Relaxed structures: Pm-3n Nb3Sn(110) on Pm-3m Ti3InN(110)

2 cells of Nb3Sn(110) on 3 of Ti3InN(110), with [1-10] along [1-11]; the film is strained by −3.3% and −3.3% in the plane and +3.4% along its normal. The learned potential PET-MAD placed the film on the substrate, for up to three pairs of terminations. DFT then relaxed up to 6 Å on each side of the interface, with the rest of the substrate held and the rest of the film rigid, and the same atoms of each slab alone.

The interface (12 In, 12 N, 48 Nb, 16 Sn and 36 Ti atoms), relaxed in r2SCAN+rVV10:
124
Lattice="4.1785 5.9093 0 -8.3571 5.9093 0 0 0 40.32" pbc="T T F"
Ti -0.002 2.954 7.103
Ti -4.181 8.863 7.103
Ti -0.002 8.863 7.103
In 0 0.007 7.238
In -4.178 5.917 7.238
In 0 5.917 7.238
N -2.079 2.957 7.348
N -6.258 8.866 7.348
N -2.079 8.866 7.348
Ti -6.267 4.491 8.573
Ti -2.089 4.491 8.573
Ti 2.09 4.491 8.573
Ti -6.27 7.334 8.572
Ti -2.092 7.334 8.572
Ti 2.087 7.334 8.572
In -4.177 2.955 10.119
In 0.002 2.955 10.119
N -6.274 5.912 10.109
Ti -4.186 5.906 10.094
N -2.095 5.912 10.109
Ti -0.007 5.906 10.094
N 2.083 5.912 10.109
Ti 4.171 5.906 10.094
In -4.177 8.865 10.119
Ti -6.267 4.443 11.587
Ti -2.089 4.443 11.587
Ti 2.09 4.443 11.587
Ti -6.266 7.375 11.592
Ti -2.087 7.375 11.592
Ti 2.091 7.375 11.592
Ti -4.175 8.867 13.035
In 0.01 0.014 13.072
Ti -4.182 2.959 13.053
N -2.087 2.958 13.052
Ti 0.008 2.954 13.053
N 2.094 2.968 13.058
In -4.186 5.901 13.071
In 0 5.912 13.088
N -2.089 8.857 13.058
Ti -2.119 1.515 14.545
Ti -2.06 4.404 14.544
Ti 2.109 4.463 14.529
Ti -2.107 7.367 14.537
Ti -2.138 10.303 14.546
Ti -6.211 7.44 14.553
Ti 0.015 0.072 16.044
In -4.156 2.947 15.985
In -0.022 2.968 15.983
Ti -4.191 5.847 16.04
N -2.091 5.841 15.99
N -6.268 5.918 15.968
N 2.094 5.979 15.986
In -4.174 8.869 16.084
Ti 0 5.912 16.194
Ti 2.126 4.411 17.345
Ti -2.123 7.399 17.358
Ti -6.222 7.371 17.543
Ti -2.123 10.364 17.523
Ti -2.085 4.58 17.672
Ti 2.082 7.233 17.669
Nb -4.064 2.926 18.864
Nb -0.125 2.938 18.859
Nb -8.163 5.837 18.956
Nb -4.38 5.938 18.957
Nb 0.015 5.885 19.459
Nb -4.155 8.837 19.605
Nb 2.085 4.392 19.982
Nb -2.077 7.324 19.995
Nb -1.559 1.468 20.631
Nb -2.608 4.371 20.622
Nb -5.754 4.42 20.672
Nb -6.775 7.326 20.67
Sn -0.028 3.661 21.744
Sn 0.035 8.092 21.744
Sn -4.191 6.61 21.786
Sn -4.164 11.046 21.783
Nb -1.583 5.855 22.741
Nb 1.589 5.897 22.742
Nb -5.781 8.802 22.745
Nb -2.571 8.856 22.749
Nb 0.005 1.453 23.645
Nb -4.177 4.385 23.648
Nb -2.085 2.92 23.661
Nb -6.264 5.873 23.677
Nb 0.516 4.383 24.568
Nb -3.663 7.337 24.568
Nb -0.509 7.367 24.57
Nb -4.687 10.322 24.57
Sn -2.087 5.134 25.576
Sn 2.092 6.613 25.578
Sn -6.265 8.089 25.576
Sn -2.086 9.568 25.578
Nb -3.663 2.907 26.586
Nb -0.508 2.934 26.584
Nb -7.841 5.861 26.586
Nb -4.687 5.889 26.584
Nb 2.091 4.396 27.51
Nb 0.001 5.874 27.509
Nb -2.088 7.351 27.51
Nb -4.178 8.829 27.509
Nb -1.582 1.42 28.449
Nb -5.76 4.374 28.449
Nb -2.594 4.422 28.451
Nb -6.772 7.377 28.451
Sn -0.001 3.655 29.414
Sn -4.18 6.61 29.414
Sn 0.005 8.093 29.413
Sn -4.174 11.048 29.413
Nb 1.542 5.838 30.454
Nb -1.539 5.916 30.456
Nb -2.637 8.793 30.454
Nb -5.717 8.87 30.456
Nb 0.003 1.442 31.322
Nb -2.088 2.921 31.324
Nb -4.175 4.397 31.322
Nb -6.267 5.876 31.324
Nb 0.463 4.313 32.303
Nb -3.716 7.268 32.303
Nb -0.453 7.441 32.304
Nb -4.632 10.396 32.304
Sn -2.091 5.13 33.272
Sn 2.1 6.618 33.274
Sn -6.269 8.085 33.272
Sn -2.079 9.573 33.274

The strained slab of Pm-3n Nb3Sn(110) alone (48 Nb and 16 Sn atoms), relaxed in r2SCAN+rVV10:
64
Lattice="4.1785 5.9093 0 -8.3571 5.9093 0 0 0 28" pbc="T T F"
Nb -3.766 2.759 6.857
Nb -0.407 3.092 6.856
Nb -7.944 5.713 6.857
Nb -4.586 6.046 6.856
Nb 2.092 4.404 7.756
Nb 0.002 5.876 7.766
Nb -2.087 7.359 7.756
Nb -4.177 8.831 7.766
Nb -1.571 1.436 8.375
Nb -5.75 4.39 8.376
Nb -2.601 4.413 8.376
Nb -6.78 7.368 8.376
Sn -0.016 3.634 9.629
Sn -4.194 6.589 9.629
Sn 0.021 8.123 9.629
Sn -4.157 11.077 9.629
Nb -1.562 5.88 10.605
Nb 1.568 5.877 10.606
Nb -5.741 8.835 10.605
Nb -2.611 8.831 10.606
Nb 0.002 1.447 11.526
Nb -2.086 2.924 11.526
Nb -4.176 4.402 11.526
Nb -6.264 5.878 11.526
Nb 0.515 4.387 12.429
Nb -3.663 7.341 12.429
Nb -0.509 7.371 12.431
Nb -4.688 10.326 12.431
Sn -2.087 5.138 13.437
Sn 2.092 6.617 13.439
Sn -6.266 8.093 13.437
Sn -2.087 9.572 13.439
Nb -3.663 2.911 14.447
Nb -0.509 2.938 14.445
Nb -7.842 5.865 14.447
Nb -4.687 5.893 14.445
Nb 2.09 4.4 15.371
Nb 0 5.878 15.37
Nb -2.088 7.355 15.371
Nb -4.179 8.832 15.37
Nb -1.582 1.424 16.31
Nb -5.761 4.378 16.31
Nb -2.594 4.426 16.311
Nb -6.773 7.381 16.311
Sn -0.001 3.659 17.274
Sn -4.18 6.614 17.274
Sn 0.004 8.097 17.273
Sn -4.174 11.052 17.273
Nb 1.541 5.843 18.315
Nb -1.539 5.92 18.317
Nb -2.637 8.797 18.315
Nb -5.718 8.874 18.317
Nb 0.003 1.446 19.183
Nb -2.089 2.925 19.185
Nb -4.176 4.401 19.183
Nb -6.267 5.88 19.185
Nb 0.463 4.317 20.164
Nb -3.716 7.272 20.164
Nb -0.454 7.445 20.165
Nb -4.632 10.4 20.165
Sn -2.091 5.134 21.133
Sn 2.099 6.622 21.135
Sn -6.27 8.089 21.133
Sn -2.079 9.577 21.135

The interface (12 In, 12 N, 48 Nb, 16 Sn and 36 Ti atoms), relaxed in r2SCAN+rVV10:
124
Lattice="4.1785 5.9093 0 -8.3571 5.9093 0 0 0 40.32" pbc="T T F"
Ti -6.271 4.58 7.164
Ti -2.093 4.58 7.164
Ti 2.086 4.58 7.164
Ti -6.275 7.241 7.156
Ti -2.097 7.241 7.156
Ti 2.082 7.241 7.156
In -0.003 2.953 8.456
Ti -4.186 5.907 8.507
Ti -0.008 5.907 8.507
Ti 4.171 5.907 8.507
In -4.181 8.863 8.456
In -0.003 8.863 8.456
N -6.277 5.915 8.662
N -2.098 5.915 8.662
N 2.08 5.915 8.662
Ti -2.089 1.498 10.028
Ti -2.092 4.415 10.027
Ti 2.087 4.415 10.027
Ti -6.267 7.407 10.028
Ti -2.089 7.407 10.028
Ti -2.092 10.325 10.027
In -0.001 0.001 11.485
N -2.092 2.955 11.49
Ti -0.004 2.953 11.493
N 2.086 2.955 11.49
In -4.18 5.911 11.485
In -0.001 5.911 11.485
Ti -4.182 8.862 11.493
N -2.092 8.865 11.49
Ti -0.003 8.862 11.493
Ti -2.099 1.488 12.965
Ti -2.095 4.439 12.976
Ti 2.084 4.43 12.96
Ti -6.27 7.386 12.958
Ti -2.087 7.375 12.975
Ti -2.085 10.327 12.965
N -6.251 5.898 14.419
Ti -4.155 5.916 14.421
Ti -0.027 5.899 14.419
N 2.068 5.919 14.423
Ti 4.176 5.907 14.41
In -4.165 8.885 14.449
In -0.003 8.862 14.45
In -0.02 2.93 14.452
N -2.091 5.906 14.494
Ti -2.055 4.371 15.934
Ti 1.998 4.444 15.855
Ti -6.224 4.501 15.948
Ti -6.184 7.371 15.854
Ti -2.133 7.441 15.931
Ti 2.039 7.315 15.954
In -4.178 11.816 17.22
N 2.083 2.954 17.269
N -2.073 2.783 17.43
Ti -0.006 8.865 17.395
N -2.117 9.033 17.422
Ti -0.012 2.823 17.522
In -4.14 5.807 17.453
In -0.048 6.011 17.451
Ti -4.178 8.992 17.512
Nb 1.887 4.464 18.795
Nb -6.071 7.357 18.797
Nb -1.909 4.383 18.89
Nb -2.282 7.446 18.893
Nb -2.182 1.543 19.384
Nb -2.02 10.284 19.375
Nb -0.011 0.013 19.94
Nb -4.186 2.969 20.074
Nb 0.513 2.977 20.58
Nb -3.67 5.889 20.643
Nb -0.522 5.944 20.642
Nb -4.707 8.851 20.581
Sn -2.03 3.709 21.725
Sn 2.058 5.192 21.676
Sn -6.253 6.636 21.676
Sn -2.16 8.123 21.724
Nb -0.493 1.491 22.68
Nb -4.675 4.447 22.72
Nb 0.484 7.385 22.718
Nb -3.701 10.338 22.679
Nb 2.082 2.96 23.564
Nb 0.009 4.452 23.62
Nb -2.096 5.916 23.617
Nb -4.202 7.377 23.619
Nb -2.608 2.976 24.521
Nb -6.787 5.931 24.521
Nb 2.594 5.901 24.519
Nb -1.584 8.855 24.519
Sn -0.007 2.222 25.529
Sn -4.186 5.176 25.529
Sn -0.008 6.652 25.527
Sn -4.186 9.607 25.527
Nb -1.584 4.425 26.536
Nb 1.571 4.452 26.535
Nb -5.763 7.379 26.536
Nb -2.608 7.407 26.535
Nb 4.17 5.914 27.46
Nb 2.079 7.392 27.46
Nb -0.009 8.869 27.46
Nb -2.099 10.347 27.46
Nb 0.497 2.938 28.399
Nb -3.681 5.892 28.399
Nb -0.515 5.94 28.401
Nb -4.694 8.895 28.401
Sn -2.095 3.702 29.363
Sn 2.078 5.173 29.364
Sn -6.274 6.657 29.363
Sn -2.101 8.128 29.364
Nb -0.558 1.447 30.405
Nb -4.736 4.402 30.405
Nb 0.54 7.434 30.406
Nb -3.639 10.388 30.406
Nb 2.082 2.96 31.273
Nb -0.01 4.439 31.274
Nb -2.096 5.915 31.273
Nb -4.188 7.394 31.274
Nb -2.553 3.05 32.255
Nb 2.542 5.831 32.254
Nb -6.732 6.005 32.255
Nb -1.637 8.786 32.254
Sn 0 2.227 33.225
Sn -4.178 5.182 33.225
Sn -0.012 6.648 33.223
Sn -4.191 9.603 33.223

The interface (12 In, 12 N, 48 Nb, 16 Sn and 36 Ti atoms), relaxed in r2SCAN+rVV10:
124
Lattice="4.1785 5.9093 0 -8.3571 5.9093 0 0 0 40.32" pbc="T T F"
Ti -6.272 7.314 6.872
Ti -2.093 7.314 6.872
Ti 2.086 7.314 6.872
In -0.001 2.868 7.995
N -6.271 5.819 8
Ti -4.181 5.785 8.035
N -2.093 5.819 8
Ti -0.003 5.785 8.035
N 2.086 5.819 8
In -4.18 8.777 7.995
In -0.001 8.777 7.995
Ti -4.181 11.694 8.035
Ti -2.092 4.335 9.359
Ti 2.087 4.335 9.359
Ti -2.092 10.244 9.359
Ti -6.267 7.332 9.548
Ti -2.088 7.332 9.548
Ti 2.09 7.332 9.548
Ti -0.004 2.927 10.946
Ti -4.183 8.836 10.946
Ti -0.004 8.836 10.946
N -2.093 2.97 10.95
N 2.086 2.97 10.95
In -4.179 5.87 10.954
In -0.001 5.87 10.954
N -2.093 8.879 10.95
In -4.179 11.78 10.954
Ti -2.089 1.477 12.409
Ti -6.268 4.432 12.409
Ti -2.089 4.432 12.409
Ti 2.089 4.432 12.409
Ti -6.268 7.387 12.409
Ti -2.089 7.387 12.409
Ti 0.012 0.023 13.887
In 0.012 2.962 13.92
N -6.266 5.924 13.895
Ti -4.182 5.903 13.866
N -2.085 5.905 13.903
Ti 0.024 5.878 13.887
N 2.112 5.896 13.921
In -0.007 8.809 13.901
In -4.172 8.852 13.857
Ti -2.075 10.265 15.238
Ti -2.144 4.321 15.29
Ti -6.269 7.475 15.334
Ti 2.18 4.448 15.468
Ti -2.064 7.172 15.549
Ti 2.131 7.349 15.457
In 0.149 5.876 16.74
Ti -4.159 8.723 16.7
In -4.354 5.77 16.785
N -2.03 8.759 16.75
Ti -0.084 2.9 16.898
In -8.247 5.941 16.881
N -2.094 2.978 16.992
N 2.102 3.125 17.049
Ti 0.069 8.789 16.979
Ti -2.012 4.834 18.071
Ti -6.202 7.483 18.253
Ti -2.231 9.981 18.267
Nb 0.617 4.136 19.02
Nb -4.966 10.129 18.995
Nb -0.714 7.275 19.062
Nb -3.632 7.098 19.172
Nb -2.192 2.501 19.311
Nb -0.055 1.192 19.87
Nb -4.173 4.226 19.913
Nb -6.326 5.702 20.376
Nb -1.584 5.662 20.837
Nb 1.501 5.691 20.818
Nb -5.778 8.557 20.935
Nb -2.652 8.685 20.915
Sn -0.082 3.411 21.823
Sn -0.003 7.924 21.858
Sn -4.144 6.422 22.003
Sn -4.31 10.821 21.956
Nb -5.807 4.158 22.948
Nb -1.645 1.202 22.966
Nb -2.619 4.202 22.966
Nb -6.844 7.176 22.959
Nb 2.014 4.185 23.827
Nb -0.039 5.673 23.814
Nb -2.091 7.157 23.84
Nb -4.226 8.629 23.905
Nb -3.706 2.7 24.769
Nb -0.551 2.729 24.771
Nb -7.884 5.654 24.769
Nb -4.73 5.684 24.771
Sn -2.129 4.93 25.779
Sn 2.049 6.406 25.777
Sn -6.308 7.884 25.779
Sn -2.13 9.361 25.777
Nb 0.473 4.178 26.787
Nb -3.706 7.133 26.787
Nb -0.551 7.16 26.785
Nb -4.729 10.115 26.785
Nb -0.042 1.236 27.71
Nb -2.131 2.713 27.711
Nb -4.221 4.191 27.71
Nb -6.309 5.668 27.711
Nb -1.624 5.646 28.65
Nb -5.803 8.601 28.65
Nb 1.542 5.694 28.651
Nb -2.637 8.648 28.651
Sn -0.038 3.455 29.613
Sn -4.217 6.41 29.613
Sn -0.044 7.881 29.614
Sn -4.222 10.836 29.614
Nb -1.582 1.278 30.657
Nb -5.76 4.232 30.657
Nb -2.679 4.155 30.655
Nb -6.858 7.11 30.655
Nb 2.047 4.193 31.525
Nb -0.039 5.668 31.523
Nb -2.131 7.147 31.525
Nb -4.218 8.623 31.523
Nb -0.496 2.803 32.505
Nb -4.675 5.758 32.505
Nb 0.42 8.539 32.504
Nb -3.758 11.494 32.504
Sn -2.121 4.935 33.475
Sn 2.045 6.402 33.473
Sn -6.3 7.89 33.475
Sn -2.134 9.356 33.473
